Relaxed structures: P63mc AlN(10-10) on R-3c Al2O3(01-12)

3 cells of AlN(10-10) on 2 of Al2O3(01-12), with [0001] along [01-1-1]; the film is strained by +2.9% and +2.1% in the plane and −1.2% along its normal. The learned potential PET-MAD placed the film on the substrate, for up to three pairs of terminations. DFT then relaxed up to 6 Å on each side of the interface, with the rest of the substrate held and the rest of the film rigid, and the same atoms of each slab alone.

The interface (82 Al, 42 N and 60 O atoms), relaxed in r2SCAN+rVV10:
184
Lattice="0 5.1145 0 -9.4981 0 0 0 0 48" pbc="T T F"
O -6.357 1.017 6.748
O -1.608 1.017 6.748
O -5.515 3.575 6.75
O -0.766 3.575 6.75
Al -4.884 0.123 7.157
Al -0.135 0.123 7.157
Al -6.988 2.68 7.157
Al -2.239 2.68 7.157
O -8.568 1.597 7.663
O -3.819 1.597 7.663
O -8.053 4.154 7.663
O -3.304 4.154 7.663
Al -7.141 0.474 8.438
Al -2.392 0.474 8.438
Al -9.48 3.032 8.439
Al -4.731 3.032 8.439
O -6.388 2.291 8.887
O -1.639 2.291 8.887
O -5.484 4.849 8.888
O -0.735 4.849 8.888
O -7.86 0.562 10.164
O -3.111 0.562 10.164
O -8.762 3.118 10.165
O -4.013 3.118 10.165
Al -7.122 2.348 10.55
Al -2.373 2.348 10.55
Al -4.75 4.905 10.551
Al -0.001 4.905 10.551
O -5.669 1.233 11.258
O -0.92 1.233 11.258
O -6.203 3.791 11.258
O -1.454 3.791 11.258
Al -7.124 0.119 11.966
Al -2.375 0.119 11.966
Al -4.749 2.676 11.966
Al 0 2.676 11.966
O -7.851 1.909 12.321
O -3.102 1.909 12.321
O -8.771 4.466 12.321
O -4.022 4.466 12.321
O -6.396 0.206 13.667
O -1.647 0.206 13.667
O -5.476 2.763 13.667
O -0.727 2.763 13.667
Al -7.124 1.996 14.022
Al -2.375 1.996 14.022
Al -4.749 4.553 14.022
Al 0 4.553 14.022
O -8.578 0.881 14.73
O -3.829 0.881 14.73
O -8.044 3.438 14.73
O -3.295 3.438 14.73
Al -4.749 2.323 15.438
Al 0 2.323 15.438
Al -7.124 4.881 15.438
Al -2.375 4.881 15.438
O -6.396 1.556 15.793
O -1.647 1.556 15.793
O -5.476 4.114 15.793
O -0.727 4.114 15.793
O -8.771 2.411 17.139
O -4.022 2.411 17.139
O -7.851 4.968 17.139
O -3.102 4.968 17.139
Al -7.124 1.643 17.494
Al -2.375 1.643 17.494
Al -4.749 4.201 17.494
Al 0 4.201 17.494
O -5.669 0.528 18.197
O -0.921 0.529 18.193
O -6.2 3.079 18.185
O -1.455 3.088 18.172
Al -4.753 1.963 18.934
Al -0.013 1.97 18.911
Al -7.116 4.524 18.885
Al -2.382 4.525 18.893
O -7.861 1.206 19.296
O -3.101 1.201 19.309
O -4.016 3.747 19.289
O -8.75 3.759 19.265
O -6.387 4.542 20.54
O -1.641 4.536 20.538
O -5.498 2.051 20.625
O -0.723 2.108 20.585
Al -0.002 3.799 20.945
Al -7.161 1.332 21
Al -2.328 1.361 21.024
Al -4.742 3.78 21.002
O -8.625 0.107 21.759
O -3.857 0.128 21.787
O -8.121 2.747 21.834
O -3.341 2.723 21.814
Al -7.072 4.233 22.193
Al -2.324 4.248 22.206
O -6.473 0.748 22.614
O -1.581 0.725 22.575
Al -4.863 1.511 22.58
Al -9.495 1.541 22.732
O -5.558 3.4 22.784
O -0.98 3.305 22.992
N -8.433 1.527 24.503
N -4.955 1.518 24.553
Al -5.071 3.383 24.562
Al -1.755 3.286 24.739
Al -8.317 3.29 24.945
N -1.877 1.555 25.04
Al -6.666 0.891 25.184
N -6.686 4.06 25.342
N -3.463 4.06 25.306
Al -3.458 0.874 25.473
Al -0.353 0.857 25.606
N -0.289 4.09 25.606
N -6.674 1.485 27.112
Al -6.636 3.414 27.23
Al -3.484 3.388 27.184
N -3.541 1.476 27.299
N -0.277 1.494 27.379
Al -0.332 3.399 27.357
Al -8.196 0.858 28.117
Al -5.105 0.865 28.085
Al -1.929 0.871 28.113
N -8.199 4.039 28.11
N -5.072 4.039 28.061
N -1.936 4.043 28.101
N -8.239 1.48 29.902
N -5.073 1.48 29.902
N -1.907 1.48 29.902
Al -8.239 3.412 29.891
Al -5.073 3.412 29.891
Al -1.907 3.412 29.891
Al -6.656 0.854 30.766
Al -3.49 0.854 30.766
Al -0.324 0.854 30.766
N -6.655 4.037 30.754
N -3.489 4.037 30.754
N -0.323 4.037 30.754
Al -6.656 3.412 32.544
Al -3.49 3.412 32.544
Al -0.324 3.412 32.544
N -6.656 1.48 32.555
N -3.49 1.48 32.555
N -0.324 1.48 32.555
Al -8.239 0.854 33.419
Al -5.073 0.854 33.419
Al -1.907 0.854 33.419
N -8.239 4.037 33.408
N -5.073 4.037 33.408
N -1.906 4.037 33.408
N -8.239 1.48 35.209
N -5.073 1.48 35.209
N -1.907 1.48 35.209
Al -8.239 3.412 35.197
Al -5.073 3.412 35.197
Al -1.907 3.412 35.197
Al -6.656 0.854 36.072
Al -3.49 0.854 36.072
Al -0.324 0.854 36.072
N -6.655 4.037 36.061
N -3.489 4.037 36.061
N -0.323 4.037 36.061
N -6.657 1.487 37.869
N -3.491 1.487 37.869
N -0.325 1.487 37.869
Al -6.656 3.429 37.858
Al -3.49 3.429 37.858
Al -0.324 3.429 37.858
Al -8.24 0.841 38.68
Al -5.074 0.841 38.68
Al -1.908 0.841 38.68
N -8.239 4.04 38.7
N -5.074 4.04 38.7
N -1.907 4.04 38.7
N -8.24 1.512 40.541
N -5.074 1.512 40.541
N -1.908 1.512 40.541
Al -8.24 3.451 40.575
Al -5.074 3.451 40.575
Al -1.908 3.451 40.575
Al -6.657 0.73 41.111
Al -3.491 0.73 41.111
Al -0.326 0.73 41.111
N -6.658 4.082 41.275
N -3.492 4.082 41.275
N -0.326 4.082 41.275

The strained slab of P63mc AlN(10-10) alone (42 Al and 42 N atoms), relaxed in r2SCAN+rVV10:
84
Lattice="0 5.1145 0 -9.4981 0 0 0 0 30.24" pbc="T T F"
N -8.236 1.528 6.822
N -5.07 1.528 6.823
N -1.904 1.528 6.822
Al -8.236 3.29 6.988
Al -5.07 3.29 6.988
Al -1.904 3.29 6.988
Al -6.653 0.898 7.521
Al -3.487 0.898 7.521
Al -0.321 0.899 7.521
N -6.653 4.072 7.565
N -3.487 4.072 7.565
N -0.321 4.073 7.565
N -6.653 1.485 9.4
N -3.487 1.485 9.4
N -0.321 1.484 9.401
Al -6.653 3.401 9.412
Al -3.487 3.401 9.412
Al -0.321 3.4 9.412
Al -8.236 0.871 10.237
Al -5.07 0.871 10.237
Al -1.904 0.871 10.237
N -8.236 4.044 10.232
N -5.07 4.043 10.232
N -1.904 4.043 10.232
N -8.236 1.482 12.04
N -5.07 1.482 12.04
N -1.904 1.482 12.04
Al -8.235 3.413 12.029
Al -5.069 3.413 12.029
Al -1.903 3.413 12.029
Al -6.653 0.856 12.904
Al -3.487 0.856 12.904
Al -0.321 0.856 12.904
N -6.652 4.039 12.893
N -3.486 4.039 12.893
N -0.32 4.039 12.893
N -6.653 1.482 14.694
N -3.487 1.482 14.694
N -0.321 1.482 14.694
Al -6.652 3.413 14.682
Al -3.486 3.413 14.682
Al -0.32 3.413 14.682
N -8.235 4.039 15.546
N -5.069 4.039 15.546
N -1.903 4.039 15.546
Al -8.236 0.856 15.557
Al -5.07 0.856 15.557
Al -1.904 0.856 15.557
N -8.236 1.482 17.347
N -5.07 1.482 17.347
N -1.904 1.482 17.347
Al -8.235 3.413 17.336
Al -5.069 3.413 17.336
Al -1.903 3.413 17.336
Al -6.653 0.856 18.21
Al -3.487 0.856 18.21
Al -0.321 0.856 18.21
N -6.652 4.039 18.199
N -3.486 4.039 18.199
N -0.32 4.039 18.199
N -6.654 1.489 20.007
N -3.488 1.489 20.007
N -0.322 1.489 20.007
Al -6.653 3.43 19.996
Al -3.487 3.43 19.996
Al -0.321 3.43 19.996
Al -8.236 0.843 20.818
Al -5.071 0.843 20.818
Al -1.904 0.843 20.818
N -8.236 4.042 20.838
N -5.07 4.042 20.838
N -1.904 4.042 20.838
N -8.237 1.514 22.679
N -5.071 1.514 22.679
N -1.905 1.514 22.679
Al -8.237 3.453 22.713
Al -5.071 3.453 22.713
Al -1.905 3.453 22.713
Al -6.654 0.732 23.249
Al -3.488 0.732 23.249
Al -0.322 0.732 23.249
N -6.655 4.083 23.413
N -3.489 4.083 23.413
N -0.323 4.083 23.413
